Relaxed structures: amorphous SiO2/HfO2 with an oxide layer of 75% Nd and 25% W

Each slab has the added oxide between SiO2 below and HfO2 above. Learned potentials melted, quenched and relaxed it. DFT then relaxed only its middle, for up to 12 steps.

A slab (Hf24Nd6O111Si24W2), relaxed in r2SCAN:
167
Lattice="10.5 0 0 0 10.5 0 0 0 30" pbc="T T F"
O 3.506 0.895 5.274
O 6.03 0.002 5.401
O 0.724 1.404 5.424
O 8.492 1.073 5.502
O 3.828 8.836 5.713
Si 4.524 10.298 5.937
Si 2.151 1.126 6.157
Si 7.138 0.727 6.347
Si 9.848 1.529 6.281
O 7.426 4.479 6.33
O 1.508 7.546 6.274
O 4.62 3.964 6.386
O 1.972 4.996 6.483
O 9.909 5.659 6.564
O 9.697 3.078 6.688
Si 2.565 8.672 6.757
O 6.497 2.115 6.917
Si 0.924 6.165 6.948
O 1.912 10.171 6.879
Si 6.124 3.7 6.989
Si 8.919 4.444 7.036
O 2.488 2.455 7.053
Si 3.104 3.962 7.053
O 7.571 10.186 7.53
O 4.598 0.019 7.575
O 9.974 0.565 7.595
O 3.237 8.404 8.232
Si 8.942 10.105 8.413
O 6.092 4.233 8.533
O 3.309 4.565 8.519
O 0.801 6.593 8.518
O 9.435 8.549 8.647
O 8.658 4.427 8.655
Si 4.135 9.627 8.86
Si 10.419 7.532 9.492
Si 7.35 4.064 9.579
O 5.472 9.07 9.554
O 3.188 0.003 9.833
O 8.657 0.269 9.823
Si 3.405 4.888 10.087
O 7.35 2.57 10.265
O 9.425 6.593 10.365
O 0.95 8.24 10.491
O 1.876 5.009 10.63
O 4.207 6.256 10.556
O 4.161 3.665 10.836
O 7.265 5.187 10.795
Si 7.826 1.119 10.893
Si 6.109 9.076 11.027
O 0.908 0.935 11.095
O 7.289 7.953 11.095
Si 2.434 0.389 11.229
Si 8.088 6.553 11.222
O 6.629 0.086 11.377
O 0.089 3.278 11.486
Si 1.216 4.339 11.944
O 3.41 1.419 11.973
Si 4.141 7.005 12.008
O 4.931 8.504 12.018
O 8.875 1.365 12.085
Si 10.465 1.79 12.15
Si 1.409 8.294 12.071
O 2.325 9.618 12.181
Si 3.803 2.945 12.269
O 2.584 7.173 12.401
O 2.457 3.725 12.804
O 8.386 6.377 12.837
O 0.406 5.379 12.863
O 0.139 8.289 13.003
O 4.963 6.3 13.215
O 5.039 3.01 13.259
O 0.423 1.772 13.665
Si 9.536 5.446 13.7
Nd 6.435 4.58 13.819
O 8.717 4.127 14.044
Nd 9.028 8.471 14.593
O 7.017 9.611 14.63
Nd 5.251 8.306 14.739
O 3.099 9.234 14.721
O 9.911 6.343 14.998
O 0.23 9.973 15.255
O 6.92 6.605 15.451
Nd 0.222 1.954 15.887
W 1.848 9.581 15.912
O 5.991 4.256 16.186
O 2.154 0.625 16.672
Nd 7.083 0.041 16.777
O 8.633 2.006 16.885
O 1.414 3.637 16.901
W 7.01 5.527 16.933
Nd 0.547 5.72 16.885
O 8.659 8.839 16.939
O 5.263 8.951 16.919
O 8.711 5.072 16.972
O 1.659 8.114 16.96
O 6.538 6.769 18.211
O 6.646 1.684 18.62
O 0.085 1.882 18.637
Hf 8.727 2.895 18.683
O 6.901 4.293 18.713
O 0.011 7.073 18.704
O 3.391 7.115 18.733
O 3.501 1.898 18.765
O 3.526 4.394 18.829
O 10.359 4.395 18.813
O 0.068 9.649 18.85
Hf 5.038 8.395 18.891
Hf 8.894 8.501 18.924
O 6.99 9.475 18.904
O 3.358 9.622 18.86
Hf 1.771 3.113 18.974
Hf 5.133 3.012 19.206
Hf 1.734 8.323 19.196
O 8.526 6.897 20.187
Hf 6.896 0.446 20.337
Hf 3.424 0.515 20.33
Hf 10.486 0.569 20.297
O 8.648 1.629 20.255
Hf 6.92 5.675 20.323
Hf 10.347 5.696 20.335
Hf 3.455 5.77 20.294
O 5.265 6.883 20.416
O 1.71 1.661 20.529
O 1.666 6.868 20.593
O 5.185 1.661 20.694
O 1.662 4.356 20.685
O 5.168 9.62 20.694
O 8.746 9.648 20.736
O 5.221 4.343 20.779
O 8.649 4.399 20.779
O 1.695 9.632 20.808
O 3.434 0.267 22.434
O 6.938 0.268 22.436
O 10.439 0.269 22.43
O 3.425 5.518 22.426
O 6.93 5.517 22.422
O 10.44 5.518 22.426
O 3.437 2.991 22.627
O 6.941 2.992 22.624
O 10.44 2.991 22.628
O 3.433 8.242 22.627
O 6.934 8.242 22.618
O 10.433 8.243 22.621
Hf 1.688 4.109 22.914
Hf 5.187 4.107 22.908
Hf 8.691 4.106 22.911
Hf 1.683 9.359 22.915
Hf 5.185 9.359 22.918
Hf 8.685 9.359 22.914
Hf 3.439 1.522 24.017
Hf 6.94 1.524 24.017
Hf 10.439 1.52 24.018
Hf 3.431 6.769 24.012
Hf 6.932 6.772 24.007
Hf 10.433 6.773 24.011
O 1.686 0.228 24.389
O 5.188 0.229 24.391
O 8.692 0.229 24.387
O 1.69 2.671 24.445
O 5.191 2.671 24.437
O 8.689 2.672 24.444
O 1.684 5.479 24.388
O 5.18 5.478 24.377
O 8.684 5.481 24.378
O 1.68 7.922 24.441
O 5.185 7.919 24.439
O 8.681 7.921 24.438

A slab (Hf24Nd6O111Si24W2), relaxed in r2SCAN:
167
Lattice="10.5 0 0 0 10.5 0 0 0 30" pbc="T T F"
O 4.682 3.587 5.429
O 3.889 1.062 5.513
O 7.399 4.626 5.541
O 5.248 6.187 5.507
O 4.439 8.883 5.604
O 0.279 1.008 5.946
O 2.062 2.992 5.866
Si 5.783 4.693 5.925
O 9.86 3.636 6.117
Si 3.622 2.554 6.152
O 8.658 9.953 6.202
O 9.553 6.292 6.275
Si 5.192 7.603 6.301
Si 4.602 10.347 6.311
Si 0.587 2.57 6.438
Si 8.778 4.847 6.442
O 6.201 0.14 6.478
O 6.732 8.081 6.579
O 0.325 8.695 6.713
Si 10.162 10.208 6.743
Si 7.301 9.563 6.981
Si 10.303 7.266 7.367
O 5.727 4.439 7.517
O 4.367 7.405 7.672
O 3.867 2.398 7.772
O 4.069 10.345 7.856
O 8.222 4.952 7.988
O 1.017 6.368 7.983
O 0.714 2.523 8.054
O 10.142 0.188 8.297
O 9.318 7.638 8.611
O 7.586 9.566 8.584
Si 6.739 4.906 8.675
Si 4.22 1.172 8.798
Si 10.347 1.604 9.065
Si 4.479 6.776 9.145
O 8.893 2.139 9.446
O 3.205 5.812 9.373
O 5.938 6.111 9.352
Si 1.606 6.13 9.495
O 6.806 3.696 9.74
Si 8.469 8.631 9.667
O 4.479 8.023 10.156
O 0.877 1.412 10.282
O 4.08 1.573 10.253
O 1.385 7.531 10.268
O 0.959 4.996 10.447
Si 8.096 3.078 10.49
O 7.631 7.698 10.625
O 9.319 9.612 10.707
O 9.065 4.303 10.888
Si 4.336 8.848 11.508
O 5.031 10.285 11.457
Si 10.494 4.494 11.677
O 2.751 9.172 11.734
O 7.602 2.263 11.776
Si 1.661 7.968 11.793
Si 1.071 1.583 11.883
Si 4.238 1.167 12.015
O 2.63 1.378 12.279
O 5.065 2.507 12.341
O 0.604 3.101 12.254
Si 9.714 9.645 12.326
Nd 7.916 6.511 12.533
O 0.323 8.419 12.514
O 0.08 0.522 12.586
O 2.436 6.783 12.614
Si 6.537 3.009 12.802
O 6.751 4.578 12.786
O 4.808 7.942 12.806
O 10.057 5.464 12.878
O 8.638 9.308 13.443
O 4.518 0.435 13.687
Si 3.651 7.023 13.654
O 6.833 2.35 14.266
O 4.345 5.846 14.405
O 8.053 6.763 14.743
O 3.224 8.365 14.678
W 4.551 9.68 14.936
O 1.445 5.919 15.212
O 6.066 8.877 15.346
Nd 9.855 5.303 15.373
O 4.637 3.029 15.67
Nd 8.576 8.896 15.936
W 6.323 2.627 16.049
Nd 5.995 6.271 16.144
Nd 2.703 4.433 16.157
O 3.984 0.018 16.346
O 0.483 3.294 16.264
O 7.221 4.145 16.259
O 7.119 0.999 16.443
O 0.331 10.449 16.509
Nd 1.723 8.496 16.66
O 3.702 6.616 16.944
O 10.388 7.195 16.905
O 7.744 7.168 17.246
Hf 0.48 1.733 17.468
O 2.456 2.334 17.906
O 5.704 2.397 18.023
O 9.093 2.1 18.236
O 8.536 9.831 18.22
O 2.435 10.137 18.345
O 9.135 4.925 18.434
O 2.135 4.997 18.438
O 5.673 5.126 18.473
Hf 3.918 1.039 18.605
Hf 7.372 0.992 18.586
O 5.617 7.54 18.625
O 5.597 10.359 18.551
Hf 0.288 6.139 18.672
Hf 3.892 6.437 18.925
O 1.811 7.556 18.873
Hf 7.473 6.476 19.066
O 9.501 7.301 19.572
O 0.523 2.517 19.674
Hf 9.191 3.51 19.881
Hf 2.173 3.62 19.941
Hf 5.689 3.711 19.931
O 3.959 2.527 20.018
O 7.357 2.527 20.025
Hf 5.604 8.989 20.04
Hf 9.012 9.154 20.046
Hf 2.212 9.156 20.062
O 3.852 7.9 20.334
O 7.31 7.926 20.418
O 0.357 9.976 20.443
O 0.421 4.983 20.456
O 3.891 5.029 20.464
O 7.383 4.988 20.506
O 3.847 10.433 20.464
O 7.385 10.432 20.477
O 2.123 3.869 22.144
O 5.622 3.868 22.143
O 9.117 3.87 22.146
O 2.133 9.119 22.14
O 5.634 9.118 22.144
O 9.128 9.12 22.14
O 2.125 1.148 22.334
O 5.627 1.147 22.34
O 9.126 1.151 22.337
O 2.127 6.397 22.338
O 5.629 6.398 22.34
O 9.128 6.398 22.339
Hf 0.375 0.035 22.619
Hf 3.876 0.034 22.623
Hf 7.377 0.034 22.627
Hf 0.375 5.284 22.626
Hf 3.877 5.284 22.624
Hf 7.376 5.283 22.628
Hf 2.123 2.619 23.727
Hf 5.623 2.622 23.729
Hf 9.123 2.62 23.73
Hf 2.129 7.872 23.726
Hf 5.631 7.871 23.73
Hf 9.13 7.871 23.727
O 3.871 1.476 24.149
O 0.368 3.916 24.1
O 3.872 3.919 24.101
O 7.366 3.916 24.104
O 3.878 6.728 24.149
O 0.379 9.167 24.093
O 3.881 9.17 24.101
O 7.382 9.167 24.103
O 0.375 1.473 24.151
O 7.375 1.473 24.154
O 0.38 6.725 24.154
O 7.38 6.724 24.155

A slab (Hf24Nd6O111Si24W2), relaxed in r2SCAN:
167
Lattice="10.5 0 0 0 10.5 0 0 0 30" pbc="T T F"
O 6.951 3.549 5.297
O 6.337 0.711 5.367
O 8.089 6.135 5.623
O 4.456 2.57 5.668
O 9.718 8.455 5.68
Si 6.037 2.273 5.809
O 7.079 8.586 5.849
O 1.895 8.942 5.831
O 0.237 0.528 5.974
Si 8.378 7.651 6.215
O 2.039 2.406 6.304
Si 7.242 4.876 6.269
Si 0.393 9.435 6.273
O 4.548 9.423 6.339
Si 6.135 9.835 6.288
O 3.613 6.975 6.359
O 5.799 5.492 6.663
Si 3.227 8.515 6.686
O 9.952 2.892 6.795
Si 0.662 1.818 6.88
Si 3.451 2.865 6.923
O 3.433 4.455 7.205
Si 4.321 5.8 7.229
O 6.229 2.314 7.406
O 8.01 4.345 7.614
O 8.595 7.397 7.802
O 6.647 10.227 7.786
O 0.296 9.447 7.886
Si 8.977 3.139 8.078
O 3.767 2.085 8.341
O 2.76 8.645 8.26
Si 6.831 1.205 8.407
O 0.946 1.65 8.491
O 8.358 1.677 8.509
O 4.397 6.359 8.726
Si 1.286 8.733 8.948
O 0.512 7.299 9.124
Si 9.351 7.184 9.229
O 9.948 3.501 9.352
O 5.855 1.165 9.724
Si 4.351 1.79 9.809
Si 0.788 2.698 9.766
O 9.024 5.773 9.933
O 8.571 8.261 10.204
O 2.011 3.692 10.25
Si 4.678 6.743 10.259
O 1.358 9.543 10.325
O 4.594 3.216 10.534
O 6.293 6.722 10.507
O 3.225 0.924 10.649
O 4.31 8.311 10.646
O 0.663 1.604 10.955
Si 1.734 0.399 11.093
O 3.795 5.627 11.073
Si 3.338 4.065 11.185
Si 7.46 7.631 11.229
Si 8.759 5.228 11.466
O 7.632 4.132 11.642
O 6.673 8.859 11.976
O 10.206 4.763 12.077
Si 4.971 8.806 12.079
O 8.251 6.63 12.233
O 1.581 0.07 12.694
O 3.418 3.549 12.712
O 4.703 10.223 12.773
O 4.703 7.481 12.956
Nd 6.116 3.666 13.228
Si 0.225 4.527 13.592
O 9.375 10.45 13.741
Si 0.419 10.037 13.807
O 0.801 3.048 13.911
O 1.274 5.754 13.934
O 0.685 8.429 13.906
O 7.551 2.128 14.035
Nd 6.685 0.004 14.074
Nd 2.797 1.74 14.18
O 9.453 4.672 14.611
O 5.038 1.986 14.723
Si 1.317 7.165 14.727
O 5.946 5.409 14.792
Hf 4.749 7.096 14.872
O 1.008 0.312 15.133
Nd 9.436 2.066 15.216
O 2.805 7.516 15.219
O 5.622 8.765 15.298
O 0.364 7.074 16.066
O 3.05 3.1 16.33
O 3.69 0.487 16.36
Hf 9.547 5.496 16.48
O 6.469 0.602 16.558
W 5.058 1.714 16.685
O 0.331 3.636 16.711
Hf 6.392 5.297 16.796
O 8.002 6.634 16.836
O 5.545 3.486 16.946
O 9.338 0.499 17.039
O 8.194 3.954 16.966
O 4.997 6.712 16.959
Nd 0.575 9.358 17.048
Nd 4.681 9.05 17.468
W 1.845 3.393 17.609
O 2.371 8.775 18.304
O 4.867 1.488 18.523
O 1.661 1.883 18.546
O 9.762 5.504 18.499
O 2.016 4.859 18.583
O 9.49 8.707 18.558
Hf 8.355 0.034 18.682
O 6.896 8.854 18.699
O 7.428 1.937 18.905
O 6.908 5.377 18.911
Hf 8.297 3.733 19.053
Hf 8.477 7.082 19.166
O 4.359 9.71 19.849
O 9.74 0.656 19.882
O 10.001 3.428 19.961
O 4.705 3.676 20.204
O 4.527 7.172 20.222
Hf 2.652 8.725 20.229
Hf 5.865 2.02 20.285
Hf 0.652 5.32 20.361
Hf 0.753 1.759 20.461
Hf 5.531 5.425 20.48
Hf 5.954 8.781 20.489
O 9.63 6.595 20.641
O 6.892 0.111 20.809
O 7.163 3.601 20.838
O 1.88 6.928 20.83
O 7.076 7.058 20.846
O 1.899 0.029 20.86
O 1.748 3.558 20.964
O 0.612 1.795 22.523
O 5.86 1.795 22.529
O 0.612 5.296 22.524
O 5.861 5.295 22.53
O 0.612 8.794 22.525
O 5.862 8.794 22.529
O 3.139 1.79 22.725
O 8.387 1.79 22.725
O 3.139 5.29 22.723
O 8.388 5.291 22.724
O 3.14 8.79 22.721
O 8.389 8.789 22.725
Hf 2.027 0.04 23.008
Hf 7.276 0.039 23.014
Hf 2.026 3.54 23.008
Hf 7.275 3.541 23.013
Hf 2.026 7.04 23.007
Hf 7.275 7.04 23.013
Hf 4.612 1.789 24.114
Hf 9.864 1.79 24.108
Hf 4.611 5.289 24.113
Hf 9.863 5.29 24.11
Hf 4.611 8.789 24.112
Hf 9.864 8.788 24.111
O 0.658 0.044 24.481
O 3.467 0.04 24.536
O 5.907 0.042 24.486
O 8.719 0.04 24.537
O 0.658 3.541 24.48
O 3.466 3.541 24.535
O 5.907 3.542 24.487
O 8.719 3.541 24.535
O 0.659 7.043 24.482
O 3.466 7.04 24.535
O 5.907 7.043 24.487
O 8.718 7.039 24.538

A slab (Hf24Nd6O111Si24W2), relaxed in r2SCAN:
167
Lattice="10.5 0 0 0 10.5 0 0 0 30" pbc="T T F"
O 7.549 8.555 5.368
O 9.002 6.321 5.549
O 10.416 8.448 5.505
O 5.518 10.246 5.712
O 6.22 2.295 5.899
Si 8.935 7.883 5.909
O 3.552 1.296 6.009
O 8.865 1.651 6.092
O 2.268 9.375 6.121
O 0.997 1.225 6.238
O 2.024 6.709 6.162
O 0.493 4.634 6.308
Si 5.123 1.172 6.39
O 8.237 4.099 6.359
Si 1.264 8.144 6.408
Si 6.49 9.203 6.447
Si 2.34 0.419 6.643
Si 7.66 2.62 6.611
Si 9.44 5.14 6.577
Si 1.809 5.321 7.028
Si 10.136 1.412 7.063
O 3.163 4.462 7.33
O 5.609 8.139 7.302
O 8.773 8.165 7.517
O 7.305 10.165 7.495
O 9.89 0.076 7.941
O 5.156 1.197 8.027
O 0.75 8.021 7.957
O 10.246 2.674 8.091
O 9.471 5.821 8.055
O 7.465 2.416 8.215
Si 8.641 9.618 8.219
O 2.434 0.303 8.253
O 1.423 5.681 8.581
O 5.323 3.706 8.727
Si 4.047 4.688 8.722
O 4.529 6.225 8.733
Si 0.167 6.698 8.754
Si 5.025 7.752 8.778
Si 6.013 2.256 8.924
O 3.753 8.69 9.195
Si 2.91 10.01 9.608
Si 10.348 2.833 9.751
O 6.265 8 9.758
O 8.699 9.301 9.816
O 3.227 4.456 10.085
O 1.429 2.554 10.189
O 10.32 7.115 10.249
O 9.916 4.231 10.377
O 3.952 0.334 10.525
O 9.499 1.66 10.541
O 6.016 1.9 10.477
O 1.655 9.717 10.616
Si 9.31 8.23 10.847
Si 2.475 3.422 11.048
Si 6.565 7.764 11.315
Si 4.731 1.434 11.37
O 8.136 7.309 11.489
O 3.657 2.563 11.759
O 5.673 6.563 11.82
O 10.101 8.846 12.075
O 6.382 9.161 12.073
Si 0.993 9.713 12.119
Si 9.485 1.452 12.161
O 1.72 4.162 12.312
O 0.392 0.674 12.548
Nd 9.722 5.051 12.466
O 8.174 0.546 12.574
O 5.441 0.976 12.736
O 9.351 2.815 13.011
O 7.364 4.855 13.005
Si 6.704 10.463 12.964
O 3.943 5.422 13.088
O 1.911 8.973 13.212
W 5.786 5.628 13.508
Si 2.48 4.963 13.568
O 1.517 6.307 13.55
O 6.138 6.98 14.488
O 6.67 10.192 14.52
O 5.562 4.271 14.837
W 1.54 7.831 14.835
Nd 7.823 3.288 14.946
O 2.677 4.092 14.891
O 9.511 4.956 14.912
O 0.066 8.764 15.117
O 2.942 8.508 15.679
Nd 8.564 9.773 15.779
O 3.271 1.462 16.048
Hf 4.174 3.179 16.024
O 1.095 6.501 16.011
O 8.501 1.502 16.186
Nd 4.873 10.133 16.203
O 5.889 2.008 16.306
O 6.743 8.721 16.652
Hf 9.954 5.345 16.789
O 8.257 4.118 17.139
O 3.389 3.754 17.777
Hf 7.353 1.691 17.855
O 8.777 6.578 17.873
Nd 2.085 1.471 18.042
O 8.382 10.255 18.043
O 0.535 3.999 18.058
O 0.854 10.035 18.161
O 3.475 10.036 18.206
O 5.971 0.085 18.375
O 3.356 6.881 18.41
O 6.199 3.432 18.514
O 0.836 6.801 18.469
O 6.137 6.807 18.544
Hf 7.12 8.695 18.593
Hf 2.234 5.221 18.742
Hf 7.323 5.168 18.695
Hf 2.124 8.552 18.813
O 8.772 2.168 19.268
O 3.593 1.724 19.75
Nd 9.832 10.444 19.8
Hf 9.966 6.871 19.949
O 8.67 8.345 19.886
Hf 4.864 3.294 20.01
Hf 10.143 3.428 19.959
O 8.846 5.079 20.016
Hf 4.707 6.875 20.004
Hf 4.665 10.46 19.96
O 3.623 5.027 20.157
O 0.815 1.813 20.296
O 3.512 8.633 20.297
O 6.003 8.712 20.347
O 0.946 5.102 20.424
O 0.823 8.512 20.421
O 6.018 1.614 20.516
O 6.121 5.137 20.465
O 4.925 3.391 22.099
O 10.178 3.394 22.089
O 4.927 6.888 22.099
O 10.178 6.887 22.089
O 4.93 10.388 22.097
O 10.181 10.386 22.089
O 2.205 3.382 22.291
O 7.452 3.387 22.294
O 2.205 6.882 22.293
O 7.454 6.885 22.295
O 2.208 10.383 22.288
O 7.455 10.385 22.29
Hf 1.095 1.632 22.573
Hf 6.342 1.635 22.583
Hf 1.092 5.133 22.576
Hf 6.34 5.136 22.584
Hf 1.095 8.632 22.574
Hf 6.343 8.636 22.582
Hf 3.676 3.381 23.683
Hf 8.93 3.386 23.677
Hf 3.677 6.882 23.683
Hf 8.931 6.884 23.678
Hf 3.678 10.382 23.68
Hf 8.931 10.384 23.675
O 10.225 1.638 24.043
O 10.225 8.634 24.045
O 2.531 1.63 24.104
O 4.973 1.635 24.054
O 7.786 1.635 24.104
O 2.53 5.13 24.106
O 4.971 5.136 24.057
O 7.783 5.135 24.107
O 10.224 5.138 24.05
O 2.531 8.634 24.105
O 4.973 8.634 24.054
O 7.785 8.637 24.105

A slab (Hf24Nd6O111Si24W2), relaxed in r2SCAN:
167
Lattice="10.5 0 0 0 10.5 0 0 0 30" pbc="T T F"
O 5.884 4.93 5.412
O 6.747 2.186 5.499
O 7.482 9.965 5.565
O 4.007 6.961 5.697
O 6.456 7.503 5.71
O 4.28 2.982 5.862
O 2.08 8.963 5.905
O 2.395 1.121 5.981
O 1.597 6.34 6.034
Si 5.82 3.424 6.068
O 1.711 3.65 6.065
Si 5.43 6.338 6.14
Si 7.099 0.85 6.365
Si 2.645 7.499 6.386
O 8.898 7.745 6.423
Si 7.484 8.54 6.377
Si 2.865 2.581 6.502
O 9.919 5.189 6.484
Si 1.023 4.974 6.676
Si 1.762 10.338 6.736
O 0.201 0.15 7.065
O 5.765 0.5 7.265
Si 9.241 6.435 7.314
O 8.332 1.097 7.385
O 6.34 3.605 7.609
O 5.428 6.012 7.755
O 7.07 8.876 7.925
O 7.943 5.783 8.005
O 2.886 7.628 7.991
O 3.097 2.569 8.101
Si 9.657 0.679 8.195
O 2.472 10.2 8.179
O 1.308 4.886 8.278
Si 6.574 5.019 8.392
O 10.321 6.966 8.435
Si 6.027 9.979 8.515
Si 3.154 8.936 8.913
O 10.076 2.051 8.99
O 4.735 9.194 9.043
Si 0.53 5.821 9.384
O 9.94 10.312 9.596
Si 3.056 2.244 9.675
O 6.696 0.223 9.785
O 4.379 1.361 9.991
O 6.354 4.806 9.956
O 9.909 4.884 10.139
O 1.798 1.349 10.247
Si 0.153 1.189 10.283
O 2.615 8.864 10.399
O 3.136 3.624 10.543
O 1.414 6.536 10.516
Si 5.733 1.05 10.798
O 6.526 2.401 11.185
Si 6.437 4.008 11.354
Si 1.931 7.797 11.425
Si 9.316 5.18 11.632
O 10.362 1.316 11.852
O 9.275 6.729 11.873
O 7.892 4.388 11.987
O 5.437 0.117 12.086
Si 3.576 3.611 12.131
O 0.832 8.78 12.127
O 5.089 4.291 12.229
O 3 7.334 12.483
O 10.299 4.289 12.648
O 3.481 2.12 12.654
Nd 2.023 0.356 12.93
Nd 9.193 8.692 12.918
O 2.547 4.55 13.042
O 7.8 0.457 13.287
Si 6.33 10.321 13.415
O 6.633 8.732 13.55
Si 1.069 4.283 13.681
Nd 9.171 2.193 13.797
O 8.076 6.825 14.222
O 0.069 0.014 14.284
O 0.918 2.835 14.389
O 5.418 0.355 14.655
O 0.807 5.505 14.716
Nd 2.925 6.934 14.692
O 2.126 9.068 14.844
O 2.958 1.112 15.154
O 8.488 4.063 15.324
W 6.889 7.755 15.316
O 10.161 8.063 15.258
O 5.187 7.343 15.362
Si 0.625 9.371 15.372
Hf 9.416 5.838 15.59
W 4.539 1.297 16.032
O 7.358 9.309 16.028
O 6.078 2.414 16.145
O 9.321 1.835 16.461
Nd 1.164 1.868 16.543
O 7.688 6.677 16.64
O 3.117 6.181 16.802
O 0.567 10.148 16.798
O 3.62 2.661 17.026
Hf 7.783 2.992 17.022
O 4.45 0.04 17.285
O 9.758 5.37 17.445
Nd 8.858 9.976 17.825
O 7.461 1.375 18.374
O 7.394 4.47 18.458
O 9.845 7.953 18.466
O 1.92 4.539 18.633
O 2.012 8.242 18.614
O 7.325 8.229 18.615
O 2.285 1.181 18.718
Hf 3.108 6.401 18.653
Hf 8.498 6.477 18.662
Hf 3.386 3.152 18.997
Hf 3.373 9.736 18.995
O 4.456 7.899 19.182
O 4.459 4.958 19.309
O 10.342 2.79 19.696
O 5.114 2.593 19.802
O 10.269 10.101 19.825
Hf 0.578 8.113 20.018
O 5.05 10.205 19.983
Hf 6.538 1.167 20.13
Hf 6.257 4.432 20.11
Hf 6.172 8.365 20.139
Hf 0.877 1.177 20.224
Hf 0.661 4.595 20.196
O 9.912 6.179 20.211
O 7.08 6.354 20.453
O 1.982 6.393 20.564
O 2.241 2.93 20.702
O 7.462 2.905 20.739
O 2.215 9.87 20.657
O 7.481 9.917 20.681
O 0.96 1.149 22.29
O 6.212 1.147 22.292
O 0.956 4.637 22.3
O 6.207 4.636 22.294
O 0.959 8.136 22.29
O 6.21 8.137 22.288
O 3.485 1.14 22.481
O 8.735 1.143 22.488
O 3.481 4.636 22.494
O 8.732 4.64 22.497
O 3.481 8.133 22.478
O 8.732 8.141 22.485
Hf 2.365 2.887 22.78
Hf 7.617 2.891 22.782
Hf 2.365 6.384 22.779
Hf 7.617 6.389 22.777
Hf 2.369 9.887 22.767
Hf 7.62 9.891 22.775
Hf 4.951 1.137 23.871
Hf 10.204 1.141 23.875
Hf 4.952 4.635 23.877
Hf 10.201 4.639 23.883
Hf 4.95 8.134 23.867
Hf 10.201 8.14 23.872
O 6.24 6.388 24.243
O 0.993 9.891 24.234
O 6.24 9.888 24.239
O 0.993 2.886 24.254
O 3.801 2.882 24.306
O 6.241 2.889 24.251
O 9.053 2.889 24.311
O 0.991 6.391 24.251
O 3.802 6.39 24.303
O 9.051 6.395 24.305
O 3.802 9.885 24.292
O 9.054 9.89 24.303
